Relaxed surfaces of Ca3Cu4Zn4 (Immm)

Miller indices refer to the conventional cell with roughly a = 14.3 Å, b = 6.8 Å, c = 4.3 Å. A slab's termination, or an adsorbate's site, needn't be the most stable one. Unless it was free, the lattice is the bulk crystal's, which may come from another functional.

A (100) slab (6 Ca, 8 Cu and 8 Zn atoms), relaxed in r2SCAN with the first 7 atoms held:
22
Lattice="4.3301 0 0 0 6.6805 0 0 0 27.0809" pbc="T T F"
Zn 0 3.34 11.47
Cu 2.165 2.103 12.133
Cu 2.165 4.577 12.133
Ca 0 0 12.585
Zn 2.165 1.23 14.496
Ca 0 3.34 14.496
Zn 2.165 5.45 14.496
Ca 2.165 0 7.541
Zn 0 2.129 7.566
Zn 0 4.551 7.566
Ca 2.165 3.34 9.403
Cu 0 1.241 9.9
Cu 0 5.439 9.9
Zn 2.165 0 10.537
Ca 0 0 16.345
Cu 2.165 2.093 16.923
Cu 2.165 4.588 16.923
Zn 0 3.34 17.525
Zn 2.165 0 18.632
Cu 0 1.257 18.814
Cu 0 5.423 18.814
Ca 2.165 3.34 19.647

A (100) slab (6 Ca, 8 Cu and 8 Zn atoms), relaxed in r2SCAN:
22
Lattice="4.3301 0 0 0 6.6805 0 0 0 28.0581" pbc="T T F"
Zn 0 3.34 7.643
Ca 0 0 8.325
Cu 2.165 2.185 8.351
Cu 2.165 4.495 8.351
Zn 2.165 1.215 10.54
Zn 2.165 5.465 10.54
Ca 0 3.34 10.589
Ca 0 0 12.417
Cu 2.165 2.1 12.91
Cu 2.165 4.58 12.91
Zn 0 3.34 13.58
Zn 2.165 0 14.478
Cu 0 1.24 15.148
Cu 0 5.44 15.148
Ca 2.165 3.34 15.641
Ca 2.165 0 17.469
Zn 0 2.125 17.518
Zn 0 4.556 17.518
Cu 0 1.155 19.707
Ca 2.165 3.34 19.733
Cu 0 5.526 19.707
Zn 2.165 0 20.415

A (411) slab (15 Ca, 20 Cu and 20 Zn atoms), relaxed in r2SCAN with the first 15 atoms held:
55
Lattice="7.9611 0 0 0.7298 10.0805 0 0 0 26.914" pbc="T T F"
Zn 2.21 0.827 11.402
Cu 7.374 3.772 11.849
Cu 1.317 6.308 12.546
Zn 6.481 9.253 12.993
Zn 5.158 3.407 13.12
Ca 6.336 6.137 13.338
Cu 2.943 2.123 13.435
Cu 3.393 5.338 13.479
Ca 3.533 8.771 13.457
Ca 7.961 1.324 13.576
Zn 1.178 4.054 13.794
Zn 8.546 8.288 13.921
Cu 5.018 1.153 14.368
Cu 6.923 3.689 15.064
Zn 4.126 6.634 15.511
Zn 2.652 4.412 8.071
Ca 2.724 1.153 8.182
Ca 7.631 4.165 8.277
Zn 2.193 8.368 8.267
Cu 8.423 10.018 8.378
Cu 6.036 1.589 8.466
Ca 4.777 6.624 8.456
Cu 7.74 7.538 8.61
Zn 4.738 3.524 8.896
Zn 6.064 9.34 8.888
Cu 1.759 6.262 9.399
Zn 8.085 1.756 10.125
Cu 3.847 8.986 10.1
Zn 7.525 6.011 10.606
Cu 5.286 4.823 10.935
Ca 0.838 8.737 10.914
Ca 2.349 3.869 11.048
Cu 5.813 7.866 10.993
Ca 5.118 1.33 11.108
Zn 3.538 6.654 11.228
Zn 2.798 0.807 15.686
Ca 1.218 6.131 15.806
Ca 3.987 3.592 15.866
Cu 1.252 9.676 15.921
Cu 1.05 2.638 15.979
Ca 6.228 8.804 16
Zn 6.771 1.45 16.308
Zn 6.212 5.705 16.789
Cu 3.218 8.555 16.814
Cu 4.577 1.199 17.515
Zn 1.598 3.937 18.017
Zn 1.002 8.202 18.026
Cu 7.287 10.003 18.304
Cu 8.261 5.872 18.448
Ca 1.559 0.837 18.458
Cu 6.604 7.523 18.536
Ca 6.666 3.296 18.637
Zn 4.872 9.173 18.647
Ca 3.612 6.308 18.732
Zn 3.684 3.049 18.843

A (110) slab (6 Ca, 8 Cu and 8 Zn atoms), relaxed in r2SCAN with the first 8 atoms held:
22
Lattice="4.3301 0 0 2.1651 7.7435 0 0 0 25.4252" pbc="T T F"
Zn 2.165 3.573 11.004
Zn 4.33 7.213 11.603
Cu 4.33 4.704 11.834
Ca 4.33 1.724 11.888
Ca 2.165 6.019 13.537
Cu 2.165 3.039 13.591
Zn 2.165 0.531 13.822
Zn 4.33 4.171 14.421
Ca 2.165 3.026 7.48
Zn 4.33 5.294 7.729
Cu 4.327 7.677 8.004
Zn 4.33 1.221 8.574
Cu 4.329 3.59 9.531
Ca 2.164 6.206 9.661
Cu 2.165 1.346 9.885
Cu 4.33 6.397 15.541
Ca 4.331 1.538 15.765
Cu 2.166 4.153 15.895
Zn 2.165 6.522 16.852
Cu 2.168 0.066 17.421
Zn 2.166 2.45 17.696
Ca 4.33 4.717 17.945

A (310) slab (9 Ca, 12 Cu and 12 Zn atoms), relaxed in r2SCAN with the first 13 atoms held:
33
Lattice="4.3301 0 0 2.1651 12.2156 0 0 0 26.1391" pbc="T T F"
Ca 2.165 5.642 10.988
Ca 2.165 9.475 11.331
Ca 4.33 1.093 11.673
Cu 2.165 3.077 12.505
Zn 4.33 11.206 12.537
Cu 4.33 7.109 12.562
Zn 4.33 4.471 12.669
Zn 2.165 7.745 13.813
Zn 2.165 1.009 13.944
Cu 2.165 5.106 13.92
Cu 4.33 9.139 13.976
Ca 2.165 11.123 14.809
Ca 4.33 2.74 15.151
Ca 2.162 3.673 7.587
Ca 2.166 8.206 7.954
Zn 4.325 5.779 8.586
Zn 2.167 11.356 8.822
Cu 4.333 1.628 8.863
Cu 2.168 0.348 9.102
Cu 4.333 10.135 9.271
Cu 4.329 3.754 10.016
Zn 4.332 7.759 10.081
Zn 2.164 2.514 10.152
Ca 4.33 6.539 15.517
Cu 2.164 8.539 16.171
Zn 2.164 4.499 16.434
Zn 4.329 9.58 16.635
Cu 4.329 11.994 16.995
Cu 2.162 2.168 17.267
Cu 2.163 10.64 17.468
Zn 4.329 0.89 17.578
Zn 2.169 6.649 17.735
Ca 4.328 3.97 18.521

A (121) slab (12 Ca, 16 Cu and 16 Zn atoms), relaxed in r2SCAN with the first 22 atoms held:
44
Lattice="8.0405 0 0 -2.9332 9.6719 0 0 0 24.369" pbc="T T F"
Cu 0.57 6.968 10.109
Zn 1.09 9.486 10.322
Zn 0.072 1.051 10.543
Ca -0.495 4.138 10.53
Cu 5.697 1.723 10.783
Ca 3.72 8.097 10.885
Cu 4.676 4.8 10.988
Ca 2.826 2.385 11.241
Zn 2.26 5.472 11.228
Zn -1.692 6.709 11.448
Cu -1.171 9.227 11.662
Cu 4.669 0.557 12.707
Zn 5.19 3.075 12.921
Zn 1.238 4.312 13.141
Ca 0.671 7.4 13.128
Cu -1.178 4.985 13.381
Ca -0.222 1.687 13.484
Cu -2.199 8.061 13.586
Ca 3.992 5.646 13.839
Zn 3.426 8.734 13.826
Zn 2.408 0.299 14.047
Cu 2.928 2.817 14.26
Cu -0.83 3.848 7.801
Ca 6.103 0.84 7.914
Zn -0.124 6.138 7.918
Zn 4.151 7.517 7.914
Ca 2.638 4.883 8.173
Cu 1.781 7.857 8.313
Zn 0.939 2.254 8.424
Cu 3.355 1.74 8.606
Ca -1.217 8.873 8.562
Zn 5.094 3.408 8.988
Cu 5.67 5.91 8.965
Cu 5.869 3.875 15.404
Zn -1.597 6.376 15.381
Ca 4.714 0.911 15.807
Cu 0.143 8.045 15.763
Zn 2.559 7.53 15.945
Cu 1.717 1.928 16.056
Ca 0.86 4.901 16.196
Zn -0.653 2.268 16.455
Zn 3.622 3.647 16.451
Ca -2.605 8.944 16.455
Cu 4.327 5.937 16.568

A (510) slab (12 Ca, 16 Cu and 16 Zn atoms), relaxed in r2SCAN with the first 19 atoms held:
44
Lattice="4.3301 0 0 2.1651 18.1035 0 0 0 25.3928" pbc="T T F"
Zn 4.33 10.412 10.75
Cu 2.165 9.015 10.884
Ca 4.33 3.082 10.963
Cu 4.33 15.251 11.043
Zn 2.165 13.854 11.177
Ca 2.165 17.366 11.437
Zn 2.165 5.028 11.778
Cu 2.165 11.298 11.839
Cu 2.165 1.029 12.666
Zn 2.165 7.298 12.727
Ca 4.33 13.064 13.067
Zn 4.33 16.575 13.328
Ca 4.33 9.245 13.541
Cu 2.165 15.178 13.462
Cu 2.165 3.311 13.621
Zn 4.33 1.914 13.755
Ca 4.33 5.426 14.015
Zn 2.165 11.191 14.356
Cu 2.165 17.461 14.417
Ca 4.333 1.008 7.923
Cu 4.331 6.7 7.914
Zn 4.333 4.277 8.226
Zn 2.168 7.875 8.494
Ca 2.161 14.91 8.518
Cu 2.166 3.054 8.742
Ca 2.167 11.137 8.744
Cu 4.334 9.001 8.793
Cu 2.168 5.435 8.905
Zn 4.327 16.966 9.155
Cu 4.328 12.909 10.115
Zn 2.17 1.091 10.159
Ca 4.331 6.878 10.583
Zn 2.169 13.429 15.307
Ca 2.168 1.115 15.693
Cu 2.166 9.154 15.717
Cu 4.333 3.234 15.812
Cu 2.165 6.766 15.987
Zn 2.167 4.332 16.132
Ca 4.336 15.495 16.072
Zn 4.33 7.981 16.312
Ca 4.33 11.219 16.568
Cu 4.331 5.544 16.707
Zn 2.172 17.565 17.014
Zn 4.335 1.89 17.791

A (210) slab (15 Ca, 20 Cu and 20 Zn atoms), relaxed in r2SCAN with the first 21 atoms held:
55
Lattice="4.3301 0 0 0 19.3322 0 0 0 28.2968" pbc="T T F"
Zn 2.165 15.565 11.906
Ca 2.165 8.739 12.111
Ca 0 13.334 12.338
Zn 0 6.507 12.542
Cu 2.165 0.254 12.692
Zn 2.165 2.862 13.109
Cu 0 10.519 13.319
Ca 0 17.024 13.431
Cu 0 4.196 13.544
Zn 2.165 11.853 13.754
Cu 2.165 14.461 14.171
Zn 0 8.208 14.32
Ca 0 1.381 14.525
Ca 2.165 5.976 14.752
Zn 2.165 18.482 14.957
Cu 0 12.229 15.106
Zn 0 14.837 15.523
Cu 2.165 3.161 15.733
Ca 2.165 9.666 15.846
Cu 2.165 16.171 15.959
Zn 0 4.496 16.168
Ca 0 8.694 7.571
Ca 0 12.243 8.687
Cu 0 5.854 8.972
Zn 2.165 7.276 9.088
Cu 2.165 9.808 9.304
Zn 0 3.499 9.471
Ca 0 16.385 9.697
Ca 2.165 1.238 9.841
Zn 2.165 13.933 10.084
Cu 0 7.769 10.341
Zn 0 10.236 10.741
Ca 2.165 4.965 10.998
Cu 2.165 11.584 11.027
Cu 2.165 17.839 11.132
Zn 0 19.181 11.39
Cu 0 2.386 11.704
Cu 0 6.968 16.549
Zn 2.165 0.878 16.781
Ca 2.165 13.263 16.929
Ca 0 17.986 17.298
Cu 2.165 4.87 17.586
Zn 0 11.172 17.609
Zn 2.165 7.419 17.814
Cu 0 15.21 17.892
Cu 0 8.802 18
Ca 0 2.423 18.104
Zn 2.165 15.889 18.71
Zn 0 13.194 19.163
Cu 2.165 0.973 19.332
Ca 0 5.943 19.355
Zn 2.165 3.478 19.73
Cu 0 16.746 19.784
Cu 2.165 17.996 19.862
Zn 0 19.237 20.108
